Relaxed structures from a DFT study of these cases:
- the reaction HfCp(NMe2)3 → C11H22HfN3* + H* (by C-H scission; HfCp(NMe2)3 = (cyclopentadienyl)tris(dimethylamido)hafnium) at a full inhibitor layer of pyridine (bound by pyridine → C5H4N* + ½ H2; 4.7 per nm²), less one molecule per cell, on bare W(110)
- (cyclopentadienyl)tris(dimethylamido)hafnium adsorbed on a full inhibitor layer of pyridine (bound by pyridine → C5H4N* + ½ H2; 4.7 per nm²), less one molecule per cell, on bare W(110)
- the reaction HfCp(NMe2)3 → Hf(C5H5)(NMe2)2* + NMe2* (HfCp(NMe2)3 = (cyclopentadienyl)tris(dimethylamido)hafnium) at a full inhibitor layer of pyridine (bound by pyridine → C5H4N* + ½ H2; 4.7 per nm²), less one molecule per cell, on bare W(110)
- the reaction [C5H4N]* + HfCp(NMe2)3 → NMe2* + [C5H4N]Hf(C5H5)(NMe2)2* (HfCp(NMe2)3 = (cyclopentadienyl)tris(dimethylamido)hafnium) at a full inhibitor layer of pyridine (bound by pyridine → C5H4N* + ½ H2; 4.7 per nm²), less one molecule per cell, on bare W(110)
- the reaction [C5H4N]* + HfCp(NMe2)3 → NMe2* + [C5H4N]Hf(C5H5)(NMe2)2* (HfCp(NMe2)3 = (cyclopentadienyl)tris(dimethylamido)hafnium) at a full inhibitor layer of pyridine (bound by pyridine → C5H4N* + ½ H2; 4.7 per nm²) on bare W(110)
- the reaction HfCp(NMe2)3 → C11H22HfN3* + H* (by C-H scission; HfCp(NMe2)3 = (cyclopentadienyl)tris(dimethylamido)hafnium) at a full inhibitor layer of pyridine (bound by pyridine → C5H4N* + ½ H2; 4.7 per nm²) on bare W(110)
- (cyclopentadienyl)tris(dimethylamido)hafnium adsorbed on a full inhibitor layer of pyridine (bound by pyridine → C5H4N* + ½ H2; 4.7 per nm²) on bare W(110)
- the reaction HfCp(NMe2)3 → Hf(C5H5)(NMe2)2* + NMe2* (HfCp(NMe2)3 = (cyclopentadienyl)tris(dimethylamido)hafnium) at a full inhibitor layer of pyridine (bound by pyridine → C5H4N* + ½ H2; 4.7 per nm²) on bare W(110)

They can include metastable forms and reference structures, such as a clean host or a free molecule. Learned potentials proposed many of the starting structures, and made any amorphous part.

A slab (C46H51HfN10W84), relaxed in r2SCAN+rVV10 with the first 42 atoms held:
192
Lattice="12.9382 0 0 -5.9863 11.47 0 0 0 32.5" pbc="T T F"
W 3.862 0.273 6
W 11.586 0.819 6
W 6.373 1.365 6
W 1.159 1.912 6
W 8.883 2.458 6
W 3.669 3.004 6
W -1.545 3.55 6
W 6.179 4.096 6
W 0.965 4.643 6
W 8.69 5.189 6
W 3.476 5.735 6
W -1.738 6.281 6
W 5.986 6.827 6
W 0.772 7.374 6
W 8.497 7.92 6
W 3.283 8.466 6
W -1.931 9.012 6
W 5.793 9.558 6
W 0.579 10.104 6
W -4.635 10.651 6
W 3.09 11.197 6
W 0 0 8.235
W 7.724 0.546 8.235
W 2.51 1.092 8.235
W 10.235 1.639 8.235
W 5.021 2.185 8.235
W -0.193 2.731 8.235
W 7.531 3.277 8.235
W 2.317 3.823 8.235
W 10.042 4.37 8.235
W 4.828 4.916 8.235
W -0.386 5.462 8.235
W 7.338 6.008 8.235
W 2.124 6.554 8.235
W -3.09 7.101 8.235
W 4.635 7.647 8.235
W -0.579 8.193 8.235
W 7.145 8.739 8.235
W 1.931 9.285 8.235
W -3.283 9.832 8.235
W 4.441 10.378 8.235
W -0.772 10.924 8.235
W 3.273 8.48 10.447
W 5.801 9.546 10.438
W -4.631 10.623 10.445
W 3.855 0.271 10.478
W 11.577 0.815 10.485
W 6.367 1.363 10.488
W 1.162 1.898 10.471
W 8.872 2.454 10.479
W 3.686 3.037 10.472
W -1.542 3.542 10.486
W 6.204 4.103 10.483
W 0.977 4.625 10.452
W 8.708 5.186 10.467
W 3.477 5.751 10.494
W -1.739 6.277 10.473
W 5.996 6.826 10.492
W 0.769 7.382 10.468
W 8.499 7.924 10.472
W -1.913 9.005 10.467
W 0.573 10.113 10.477
W 3.1 11.192 10.46
W 2.498 1.092 12.58
W 2.287 3.784 12.637
W -0.368 5.45 12.61
W 4.646 7.704 12.649
W 6.918 11.455 12.633
W 7.815 0.53 12.697
W 10.261 1.677 12.706
W 5.047 2.179 12.653
W -0.191 2.786 12.684
W 7.544 3.267 12.662
W 9.976 4.387 12.674
W 4.841 4.89 12.75
W 7.27 6.005 12.709
W 2.143 6.574 12.665
W -3.124 7.12 12.654
W -0.588 8.216 12.656
W 7.131 8.747 12.701
W 1.879 9.268 12.674
W -3.263 9.86 12.721
W 4.456 10.382 12.665
W -0.834 10.896 12.68
C -1.351 6.555 14.187
N 5.513 0.826 14.335
C 6.771 1.546 14.301
N -2.585 5.802 14.328
C -0.238 1.129 14.424
C 3.476 4.532 14.425
N 11.547 1.937 14.47
N 2.354 5.362 14.452
C 2.381 10.268 14.543
C 6.029 6.037 14.554
N 4.985 6.968 14.593
C -3.933 9.428 14.721
N 3.743 10.526 14.675
N 7.671 9.1 14.77
H -0.021 7.92 15.233
C -0.944 7.347 15.323
H 3.859 0.224 15.434
C 4.819 0.713 15.528
H 4.603 3.106 15.532
H 10.423 3.331 15.535
H 0.667 5.982 15.504
H 1.458 0.443 15.556
C 0.568 1.061 15.598
C 7.219 2.086 15.553
H 8.18 2.593 15.558
C 11.279 2.671 15.607
C 3.723 3.726 15.56
H 8.842 5.169 15.593
C 1.538 5.353 15.557
C 9.723 5.793 15.557
H 3.461 7.892 15.644
H 0.541 10.077 15.622
C 4.308 7.223 15.741
C 1.609 10.23 15.72
H 7.076 4.611 15.763
C 6.357 5.417 15.779
H 5.965 8.768 15.864
C 7.012 9.013 15.928
C -3.273 9.601 15.95
H -2.211 9.795 15.939
C 4.299 10.732 15.883
H 5.356 10.965 15.892
C -1.605 7.298 16.514
C -2.761 6.48 16.636
C 5.311 1.168 16.707
C 6.539 1.889 16.722
C 2.942 3.777 16.686
C 1.82 4.622 16.673
C 0.202 1.687 16.76
C -0.929 2.536 16.752
C 4.691 6.679 16.943
C 5.755 5.766 16.97
C 2.19 10.372 16.967
C 3.563 10.626 17.046
C 7.625 9.235 17.149
C -3.953 9.529 17.155
H -1.245 7.867 17.364
H 1.154 4.7 17.522
H 4.737 1.019 17.613
H -1.21 3.097 17.636
H 3.187 3.18 17.557
H -3.321 6.435 17.561
H 0.794 1.568 17.661
H 6.936 2.266 17.655
H 4.14 6.937 17.839
H 6.056 5.287 17.895
H 1.586 10.314 17.866
H 9.709 4.198 17.977
H 4.063 10.749 17.999
H 9.728 1.532 18.064
H 7.043 9.166 18.061
H -3.424 9.687 18.091
H -0.822 5.346 18.563
C 9.194 2.176 18.746
C 9.167 3.588 18.685
H 0.772 3.445 19.208
H 11.579 0.719 19.313
C -1.083 5.348 19.633
C 8.322 4.056 19.715
H -2.093 5.756 19.72
C 8.359 1.767 19.813
H 8.105 5.09 19.944
H 8.168 0.747 20.113
H -0.4 6.052 20.134
C 0.373 3.552 20.228
N -0.997 4.03 20.228
C 11.637 0.252 20.3
H 5.056 10.793 20.275
C 7.823 2.93 20.415
H 6.701 11.427 20.452
H 0.439 2.582 20.722
H 1.037 4.252 20.759
Hf 10.34 2.947 20.878
N 11.194 1.158 21.339
H 7.15 2.959 21.259
H -1.509 5.277 22.628
C 11.348 0.565 22.65
N 9.996 3.753 22.718
H 12.398 0.301 22.849
H 4.774 11.109 22.751
H 8.508 2.341 23.197
C -2.317 4.935 23.274
H 11.025 1.262 23.424
H 9.9 5.76 23.393
C 8.935 3.274 23.577
H 8.116 4.004 23.678
H -1.896 4.732 24.27
H 9.31 3.066 24.59

A slab (C46H51HfN10W84), relaxed in r2SCAN+rVV10 with the first 42 atoms held:
192
Lattice="12.9382 0 0 -5.9863 11.47 0 0 0 32.5" pbc="T T F"
W 3.862 0.273 6
W 11.586 0.819 6
W 6.373 1.365 6
W 1.159 1.912 6
W 8.883 2.458 6
W 3.669 3.004 6
W -1.545 3.55 6
W 6.179 4.096 6
W 0.965 4.643 6
W 8.69 5.189 6
W 3.476 5.735 6
W -1.738 6.281 6
W 5.986 6.827 6
W 0.772 7.374 6
W 8.497 7.92 6
W 3.283 8.466 6
W -1.931 9.012 6
W 5.793 9.558 6
W 0.579 10.104 6
W -4.635 10.651 6
W 3.09 11.197 6
W 0 0 8.235
W 7.724 0.546 8.235
W 2.51 1.092 8.235
W 10.235 1.639 8.235
W 5.021 2.185 8.235
W -0.193 2.731 8.235
W 7.531 3.277 8.235
W 2.317 3.823 8.235
W 10.042 4.37 8.235
W 4.828 4.916 8.235
W -0.386 5.462 8.235
W 7.338 6.008 8.235
W 2.124 6.554 8.235
W -3.09 7.101 8.235
W 4.635 7.647 8.235
W -0.579 8.193 8.235
W 7.145 8.739 8.235
W 1.931 9.285 8.235
W -3.283 9.832 8.235
W 4.441 10.378 8.235
W -0.772 10.924 8.235
W 3.273 8.479 10.446
W 5.801 9.546 10.438
W -4.63 10.623 10.444
W 3.856 0.272 10.477
W 11.576 0.814 10.484
W 6.368 1.363 10.488
W 1.162 1.897 10.471
W 8.871 2.454 10.48
W 3.686 3.037 10.472
W -1.543 3.541 10.485
W 6.204 4.103 10.484
W 0.977 4.625 10.451
W 8.708 5.187 10.467
W 3.478 5.75 10.494
W -1.74 6.277 10.472
W 5.996 6.826 10.491
W 0.768 7.381 10.467
W 8.499 7.924 10.471
W -1.913 9.005 10.466
W 0.573 10.114 10.477
W 3.099 11.191 10.46
W 2.496 1.094 12.58
W 2.285 3.785 12.637
W -0.37 5.45 12.608
W 4.646 7.704 12.648
W 6.918 11.455 12.633
W 7.815 0.53 12.698
W 10.259 1.675 12.704
W 5.047 2.18 12.653
W -0.192 2.785 12.684
W 7.544 3.267 12.662
W 9.976 4.389 12.674
W 4.843 4.891 12.748
W 7.271 6.005 12.708
W 2.143 6.571 12.665
W -3.122 7.121 12.656
W -0.588 8.214 12.654
W 7.131 8.746 12.7
W 1.878 9.265 12.672
W -3.262 9.86 12.718
W 4.456 10.382 12.666
W -0.834 10.897 12.679
C -1.348 6.557 14.188
N 5.511 0.828 14.336
C 6.768 1.549 14.302
N -2.582 5.806 14.331
C -0.24 1.127 14.425
C 3.487 4.525 14.425
N 11.549 1.941 14.464
N 2.358 5.347 14.451
C 2.383 10.272 14.539
C 6.033 6.04 14.555
N 4.987 6.968 14.591
C -3.93 9.42 14.717
N 3.743 10.532 14.675
N 7.672 9.1 14.768
H -0.004 7.906 15.236
C -0.928 7.337 15.328
H 3.86 0.217 15.433
C 4.819 0.706 15.529
H 4.63 3.114 15.535
H 10.434 3.353 15.513
H 0.66 5.944 15.499
H 1.448 0.437 15.567
C 0.563 1.063 15.601
C 7.218 2.083 15.557
H 8.178 2.592 15.563
C 11.287 2.691 15.592
C 3.743 3.724 15.562
H 8.848 5.175 15.599
C 1.539 5.327 15.555
C 9.733 5.79 15.564
H 3.456 7.889 15.636
H 0.54 10.07 15.612
C 4.307 7.223 15.737
C 1.608 10.227 15.714
H 7.081 4.618 15.769
C 6.362 5.424 15.782
H 5.966 8.777 15.865
C 7.015 9.015 15.928
C -3.266 9.586 15.945
H -2.202 9.772 15.932
C 4.295 10.739 15.884
H 5.352 10.974 15.897
C -1.578 7.277 16.525
C -2.738 6.463 16.647
C 5.314 1.153 16.71
C 6.54 1.876 16.726
C -0.919 2.568 16.737
C 2.961 3.77 16.687
C 1.829 4.602 16.673
C 0.204 1.708 16.754
C 4.691 6.685 16.941
C 5.758 5.777 16.971
C 2.185 10.369 16.963
C 3.556 10.631 17.045
C 7.631 9.232 17.148
C -3.944 9.515 17.151
H -1.207 7.833 17.378
H 1.161 4.672 17.521
H 4.743 0.997 17.617
H -1.193 3.144 17.614
H 3.213 3.178 17.561
H -3.292 6.418 17.576
H 0.795 1.596 17.656
H 6.936 2.248 17.661
H 4.137 6.942 17.835
H 9.828 1.633 17.935
H 6.058 5.3 17.898
H 1.577 10.305 17.859
H 4.053 10.76 17.999
H 9.481 4.269 18.134
H 7.051 9.164 18.06
H -3.413 9.668 18.086
H -0.767 5.297 18.619
C 9.228 2.129 18.683
C 9.029 3.529 18.779
H 0.879 3.407 19.224
H 11.687 0.67 19.347
C 8.468 1.506 19.699
C -1.061 5.209 19.677
H -2.083 5.59 19.761
H 8.414 0.445 19.89
C 8.158 3.772 19.863
C 0.409 3.41 20.219
N -0.969 3.851 20.172
H 7.828 4.741 20.211
H 5.162 10.705 20.247
C 11.716 0.177 20.326
H -0.412 5.888 20.252
C 7.816 2.52 20.437
H 6.78 11.377 20.514
H 0.476 2.399 20.625
Hf 10.33 2.799 20.822
H 1.02 4.071 20.854
H 7.174 2.362 21.291
N 11.196 1.04 21.366
N 9.87 3.669 22.609
C 11.242 0.401 22.661
H 7.805 4.045 22.661
H 4.674 10.936 22.675
H 12.273 0.141 22.944
H -0.985 3.526 22.945
C 8.697 4.196 23.265
H 10.834 1.06 23.428
C -1.885 3.93 23.417
H 8.796 5.275 23.458
H -1.725 5.009 23.566
H 8.531 3.714 24.24
H 10.966 3.468 24.411

A slab (C46H51HfN10W84), relaxed in r2SCAN+rVV10 with the first 42 atoms held:
192
Lattice="12.9382 0 0 -5.9863 11.47 0 0 0 32.5" pbc="T T F"
W 3.862 0.273 6
W 11.586 0.819 6
W 6.373 1.365 6
W 1.159 1.912 6
W 8.883 2.458 6
W 3.669 3.004 6
W -1.545 3.55 6
W 6.179 4.096 6
W 0.965 4.643 6
W 8.69 5.189 6
W 3.476 5.735 6
W -1.738 6.281 6
W 5.986 6.827 6
W 0.772 7.374 6
W 8.497 7.92 6
W 3.283 8.466 6
W -1.931 9.012 6
W 5.793 9.558 6
W 0.579 10.104 6
W -4.635 10.651 6
W 3.09 11.197 6
W 0 0 8.235
W 7.724 0.546 8.235
W 2.51 1.092 8.235
W 10.235 1.639 8.235
W 5.021 2.185 8.235
W -0.193 2.731 8.235
W 7.531 3.277 8.235
W 2.317 3.823 8.235
W 10.042 4.37 8.235
W 4.828 4.916 8.235
W -0.386 5.462 8.235
W 7.338 6.008 8.235
W 2.124 6.554 8.235
W -3.09 7.101 8.235
W 4.635 7.647 8.235
W -0.579 8.193 8.235
W 7.145 8.739 8.235
W 1.931 9.285 8.235
W -3.283 9.832 8.235
W 4.441 10.378 8.235
W -0.772 10.924 8.235
W -4.62 10.612 10.428
W 3.862 0.269 10.468
W 11.591 0.806 10.488
W 6.36 1.36 10.472
W 1.164 1.903 10.451
W 8.867 2.462 10.464
W 3.688 3.042 10.469
W -1.555 3.537 10.482
W 6.199 4.11 10.488
W 0.964 4.632 10.458
W 8.712 5.187 10.46
W 3.476 5.75 10.498
W -1.742 6.268 10.485
W 5.992 6.836 10.497
W 0.77 7.38 10.464
W 8.497 7.919 10.471
W 3.29 8.488 10.467
W -1.916 9 10.466
W 5.782 9.566 10.474
W 0.57 10.109 10.451
W 3.116 11.183 10.488
W 7.725 0.542 12.644
W 2.518 1.106 12.574
W 7.53 3.286 12.622
W 2.29 3.768 12.626
W -0.361 5.441 12.625
W -0.594 8.194 12.639
W -5.922 11.431 12.588
W 10.186 1.678 12.704
W 5.045 2.188 12.661
W -0.159 2.77 12.682
W 10.01 4.367 12.687
W 7.294 5.999 12.693
W 2.143 6.557 12.66
W -3.126 7.119 12.681
W 4.662 7.681 12.657
W 7.147 8.733 12.71
W 1.869 9.272 12.659
W -3.279 9.835 12.71
W -0.804 10.885 12.688
W 4.842 4.908 12.776
W 4.447 10.419 12.898
H -2.554 11.208 13.711
C 12.348 1.077 14.236
C -1.33 6.672 14.2
C 6.757 1.583 14.263
N -2.457 5.764 14.316
N 11.014 0.594 14.35
N 5.516 0.832 14.355
C 3.472 4.455 14.409
N 2.35 5.301 14.427
C 6.114 5.977 14.543
N 4.983 6.809 14.561
C -3.877 9.205 14.69
C 2.291 9.84 14.675
N 7.741 8.832 14.798
N 3.651 9.909 14.846
C -0.161 2.208 15.001
C 10.102 1.372 15.071
H 0.902 2.328 15.183
H 9.178 0.873 15.319
H -0.016 7.953 15.345
H 8.097 2.808 15.406
C -0.871 7.285 15.418
C 7.198 2.208 15.476
H 4.585 3.025 15.526
C 3.71 3.653 15.548
C 1.527 5.286 15.529
H 0.659 5.917 15.47
H 4.015 0.074 15.583
C 4.925 0.658 15.597
H 9.13 4.831 15.562
C 9.953 5.528 15.57
H 3.341 7.539 15.598
C 4.254 6.971 15.705
H 0.417 10.038 15.703
H 7.304 4.705 15.78
C 6.476 5.393 15.78
H -2.094 9.579 15.808
C 1.492 9.992 15.828
C 10.566 2.427 15.929
C -1.083 2.853 15.894
C -3.139 9.315 15.878
H 6.172 8.218 15.974
C 7.199 8.537 15.981
C 4.207 10.005 16.061
H 5.286 10.066 16.075
H 1.327 0.163 16.173
H -0.749 3.677 16.51
H 9.845 2.878 16.601
C -1.401 6.981 16.635
C 5.454 1.149 16.745
C 6.615 1.975 16.687
C 2.93 3.717 16.673
C 1.806 4.565 16.651
C -2.489 6.068 16.711
H 12.085 0.411 16.932
C 4.663 6.463 16.908
C 5.819 5.667 16.957
C 1.657 0.633 17.097
C -3.709 9.057 17.116
C 2.057 10.082 17.086
H 2.67 1.01 17.162
C 7.906 8.628 17.168
C 3.45 10.059 17.215
H 1.144 4.665 17.503
H -0.996 7.435 17.533
H 7.036 2.402 17.592
H 3.172 3.139 17.556
H 4.965 0.93 17.686
H -2.952 5.816 17.658
H 4.068 6.665 17.791
C 12.435 0.238 17.949
H 6.159 5.237 17.893
H -3.11 9.133 18.019
H 1.424 10.185 17.963
N 0.847 0.787 18.113
H 7.421 8.335 18.092
H 6.457 10.633 18.146
H 3.937 10.117 18.181
H 11.741 0.723 18.637
H 0.046 3.264 18.768
H 4.729 3.021 19.122
H 11.276 3.054 19.094
H 3.058 4.782 19.289
C -0.706 3.308 19.57
H -4.948 9.791 19.776
H 4.434 1.451 19.876
H -0.755 4.35 19.917
C 4.241 2.521 19.971
N 2.818 2.806 19.998
Hf 1.315 1.431 20.119
C 2.62 4.24 20.138
H 1.562 4.494 20.191
H -2.457 10.69 20.157
C -4.633 10.449 20.571
N -0.377 2.386 20.65
C -3.314 10.93 20.772
H 4.736 2.877 20.888
H 3.101 4.614 21.054
H 10.566 2.064 21.242
C -5.455 11.005 21.576
C 11.537 2.366 21.663
H 6.419 10.851 21.678
C 2.664 0.308 21.904
H -1.539 3.359 22.113
H 3.512 0.841 22.306
C 1.339 0.365 22.394
H 11.794 1.669 22.46
H 1.005 0.947 23.24

A slab (C46H51HfN10W84), relaxed in r2SCAN+rVV10 with the first 42 atoms held:
192
Lattice="12.9382 0 0 -5.9863 11.47 0 0 0 32.5" pbc="T T F"
W 3.862 0.273 6
W 11.586 0.819 6
W 6.373 1.365 6
W 1.159 1.912 6
W 8.883 2.458 6
W 3.669 3.004 6
W -1.545 3.55 6
W 6.179 4.096 6
W 0.965 4.643 6
W 8.69 5.189 6
W 3.476 5.735 6
W -1.738 6.281 6
W 5.986 6.827 6
W 0.772 7.374 6
W 8.497 7.92 6
W 3.283 8.466 6
W -1.931 9.012 6
W 5.793 9.558 6
W 0.579 10.104 6
W -4.635 10.651 6
W 3.09 11.197 6
W 0 0 8.235
W 7.724 0.546 8.235
W 2.51 1.092 8.235
W 10.235 1.639 8.235
W 5.021 2.185 8.235
W -0.193 2.731 8.235
W 7.531 3.277 8.235
W 2.317 3.823 8.235
W 10.042 4.37 8.235
W 4.828 4.916 8.235
W -0.386 5.462 8.235
W 7.338 6.008 8.235
W 2.124 6.554 8.235
W -3.09 7.101 8.235
W 4.635 7.647 8.235
W -0.579 8.193 8.235
W 7.145 8.739 8.235
W 1.931 9.285 8.235
W -3.283 9.832 8.235
W 4.441 10.378 8.235
W -0.772 10.924 8.235
W 0.572 10.109 10.449
W -4.619 10.611 10.43
W 3.86 0.269 10.462
W 11.592 0.805 10.494
W 6.361 1.358 10.469
W 1.166 1.898 10.456
W 8.866 2.461 10.464
W 3.686 3.045 10.465
W -1.556 3.536 10.48
W 6.198 4.11 10.485
W 0.962 4.632 10.456
W 8.709 5.185 10.46
W 3.474 5.751 10.495
W -1.744 6.267 10.482
W 5.993 6.837 10.498
W 0.769 7.377 10.461
W 8.499 7.921 10.477
W 3.291 8.487 10.467
W -1.916 8.999 10.469
W 5.788 9.568 10.479
W 3.118 11.184 10.488
W 2.519 1.085 12.565
W 5.026 2.174 12.648
W 7.516 3.274 12.625
W 2.279 3.774 12.621
W -0.374 5.446 12.63
W -0.591 8.168 12.645
W 1.874 9.268 12.65
W -5.899 11.432 12.601
W 7.73 0.537 12.653
W 10.179 1.678 12.708
W -0.168 2.772 12.685
W 10.003 4.363 12.692
W 7.287 5.993 12.697
W 2.136 6.56 12.657
W -3.135 7.096 12.67
W 4.665 7.682 12.657
W 7.15 8.725 12.721
W -3.284 9.85 12.745
W -0.817 10.894 12.665
W 4.837 4.906 12.769
W 4.449 10.425 12.897
H -1.535 9.614 13.797
C 12.347 1.084 14.239
C -1.348 6.648 14.225
N 5.476 0.827 14.328
C 6.728 1.565 14.274
N -2.494 5.763 14.332
N 11.013 0.598 14.351
C 3.468 4.454 14.4
N 2.345 5.301 14.42
C 6.096 5.965 14.543
N 4.971 6.806 14.561
C -3.894 9.294 14.737
C 2.266 9.861 14.66
N 7.728 8.891 14.812
N 3.626 9.925 14.838
C -0.169 2.22 15.002
C 10.1 1.372 15.074
H 0.893 2.352 15.181
H 9.177 0.871 15.324
C -0.901 7.262 15.448
H -0.037 7.917 15.39
H 3.9 0.105 15.462
C 4.835 0.644 15.542
C 7.147 2.149 15.515
H 8.049 2.747 15.487
H 4.578 3.023 15.518
C 3.703 3.651 15.54
C 1.526 5.292 15.525
H 0.662 5.929 15.467
H 9.054 4.865 15.554
C 9.89 5.545 15.575
H 3.333 7.547 15.596
C 4.243 6.974 15.704
H 0.385 10.042 15.678
H 7.255 4.659 15.775
C 6.447 5.371 15.778
C 1.458 9.996 15.809
C 10.554 2.443 15.917
C -1.097 2.876 15.88
H 6.147 8.224 15.939
C -3.182 9.373 15.947
H -2.136 9.645 15.919
C 7.166 8.566 15.978
C 4.174 10.002 16.058
H 5.252 10.061 16.082
H 1.231 0.162 16.166
H -0.772 3.718 16.477
H 9.827 2.903 16.576
C 1.804 4.571 16.646
C 5.35 1.086 16.716
C 6.533 1.884 16.705
C 2.924 3.717 16.665
C -2.564 6.084 16.723
C -1.461 6.978 16.657
H 11.994 0.423 16.935
C 4.653 6.469 16.909
C 5.798 5.658 16.957
C 1.566 0.64 17.084
H 2.579 1.019 17.138
C 2.016 10.063 17.071
C 7.841 8.644 17.183
C -3.775 9.08 17.165
C 3.408 10.036 17.208
H 3.165 3.137 17.547
H 1.147 4.678 17.5
H 4.831 0.861 17.64
H 6.94 2.278 17.631
H -1.064 7.435 17.558
H -3.05 5.849 17.662
H 4.061 6.678 17.792
C 12.35 0.251 17.95
H 6.132 5.22 17.892
H 1.378 10.149 17.946
N 0.764 0.8 18.104
H 7.337 8.332 18.091
H -3.192 9.135 18.081
H 6.372 10.646 18.149
H 3.889 10.075 18.178
H 11.661 0.739 18.641
H 0.052 3.325 18.725
H 11.267 3.15 18.98
H 4.669 2.979 19.137
H 3.048 4.789 19.29
C -0.731 3.392 19.495
H -0.773 4.438 19.827
H -5.058 9.828 19.791
H 4.317 1.414 19.876
C 4.158 2.489 19.978
N 2.744 2.82 19.995
Hf 1.214 1.478 20.107
C 2.591 4.26 20.137
H 1.54 4.545 20.187
H -2.583 10.719 20.258
N -0.463 2.475 20.596
C -4.773 10.497 20.589
C -3.46 10.973 20.835
H 4.656 2.821 20.902
H 10.452 2.221 21.119
H 3.08 4.617 21.055
C 11.416 2.491 21.573
H 6.24 10.924 21.616
C -5.63 11.071 21.552
C 2.479 0.367 21.954
H -1.643 3.49 22.015
C 1.136 0.438 22.39
H 3.314 0.901 22.381
H 11.622 1.788 22.379
H 0.773 1.03 23.217

A slab (C35H28N7W84), relaxed in r2SCAN+rVV10 with the first 42 atoms held:
154
Lattice="12.9382 0 0 -5.9863 11.47 0 0 0 25" pbc="T T F"
W 3.862 0.273 6
W 11.586 0.819 6
W 6.373 1.365 6
W 1.159 1.912 6
W 8.883 2.458 6
W 3.669 3.004 6
W -1.545 3.55 6
W 6.179 4.096 6
W 0.965 4.643 6
W 8.69 5.189 6
W 3.476 5.735 6
W -1.738 6.281 6
W 5.986 6.827 6
W 0.772 7.374 6
W 8.497 7.92 6
W 3.283 8.466 6
W -1.931 9.012 6
W 5.793 9.558 6
W 0.579 10.104 6
W -4.635 10.651 6
W 3.09 11.197 6
W 0 0 8.235
W 7.724 0.546 8.235
W 2.51 1.092 8.235
W 10.235 1.639 8.235
W 5.021 2.185 8.235
W -0.193 2.731 8.235
W 7.531 3.277 8.235
W 2.317 3.823 8.235
W 10.042 4.37 8.235
W 4.828 4.916 8.235
W -0.386 5.462 8.235
W 7.338 6.008 8.235
W 2.124 6.554 8.235
W -3.09 7.101 8.235
W 4.635 7.647 8.235
W -0.579 8.193 8.235
W 7.145 8.739 8.235
W 1.931 9.285 8.235
W -3.283 9.832 8.235
W 4.441 10.378 8.235
W -0.772 10.924 8.235
W -4.619 10.612 10.422
W 3.86 0.267 10.464
W 11.588 0.806 10.492
W 6.359 1.36 10.472
W 1.167 1.901 10.457
W 8.865 2.461 10.462
W 3.685 3.045 10.467
W -1.551 3.536 10.483
W 6.199 4.11 10.485
W 0.964 4.632 10.463
W 8.712 5.185 10.456
W 3.476 5.752 10.497
W -1.741 6.269 10.483
W 5.993 6.836 10.495
W 0.769 7.381 10.464
W 8.498 7.918 10.471
W 3.291 8.488 10.47
W -1.913 9 10.463
W 5.785 9.566 10.475
W 0.571 10.107 10.455
W 3.114 11.183 10.487
W 2.51 1.078 12.567
W 5.032 2.188 12.647
W 7.522 3.283 12.623
W 2.285 3.775 12.627
W -0.36 5.439 12.629
W -0.592 8.194 12.64
W -5.915 11.437 12.587
W 7.73 0.541 12.655
W 10.179 1.686 12.695
W -0.159 2.771 12.693
W 10.01 4.365 12.687
W 7.294 5.998 12.688
W 2.142 6.558 12.665
W -3.127 7.113 12.666
W 4.668 7.69 12.658
W 7.148 8.732 12.709
W 1.877 9.27 12.666
W -3.265 9.851 12.703
W -0.83 10.885 12.666
W 4.836 4.907 12.773
W 4.444 10.429 12.908
C 12.338 1.061 14.245
C -1.349 6.68 14.197
N 10.998 0.604 14.342
N 5.462 0.817 14.325
C 6.716 1.55 14.274
N -2.45 5.749 14.321
C 3.468 4.479 14.424
N 2.352 5.326 14.447
C 6.122 6.003 14.542
N 4.992 6.829 14.569
C -3.88 9.315 14.702
C 2.284 9.859 14.682
N 7.742 8.933 14.788
N 3.639 9.953 14.872
C 10.11 1.351 15.106
C -0.15 2.13 15.067
H 0.916 2.237 15.225
H 9.159 0.88 15.299
H -0.08 8.022 15.321
C -0.919 7.335 15.4
H 3.835 0.182 15.453
C 4.794 0.676 15.533
C 7.132 2.145 15.514
H 8.038 2.738 15.489
H 4.588 3.055 15.538
H 0.683 5.975 15.506
C 3.71 3.678 15.562
H 9.211 4.739 15.589
C 1.537 5.322 15.555
C 9.98 5.496 15.579
H 3.368 7.572 15.621
C 4.28 7.001 15.719
H 0.388 10.038 15.673
H 7.342 4.747 15.765
C 6.509 5.429 15.774
C 1.461 10.002 15.818
H 6.128 8.391 15.934
C -3.172 9.451 15.906
H -2.12 9.691 15.86
C 10.589 2.336 16.022
C -1.046 2.726 16.009
C 7.153 8.718 15.966
C 4.17 10.096 16.097
H 5.242 10.236 16.142
C -1.464 7.057 16.618
C 5.306 1.119 16.708
C 6.505 1.893 16.699
H 9.884 2.749 16.734
H -0.681 3.472 16.703
C 2.924 3.729 16.685
C 1.807 4.584 16.67
C -2.503 6.094 16.709
C 4.707 6.5 16.92
C 5.866 5.711 16.958
C -3.791 9.283 17.134
C 2.002 10.102 17.086
C 7.81 8.903 17.169
C 3.391 10.124 17.236
H 1.146 4.671 17.525
H -1.092 7.553 17.507
H 4.756 0.942 17.624
H 6.905 2.292 17.625
H 3.162 3.128 17.555
H -2.946 5.831 17.661
H 4.125 6.702 17.811
H 6.219 5.289 17.892
H 1.353 10.19 17.951
H 7.282 8.731 18.099
H -3.23 9.422 18.053
H 3.862 10.221 18.206
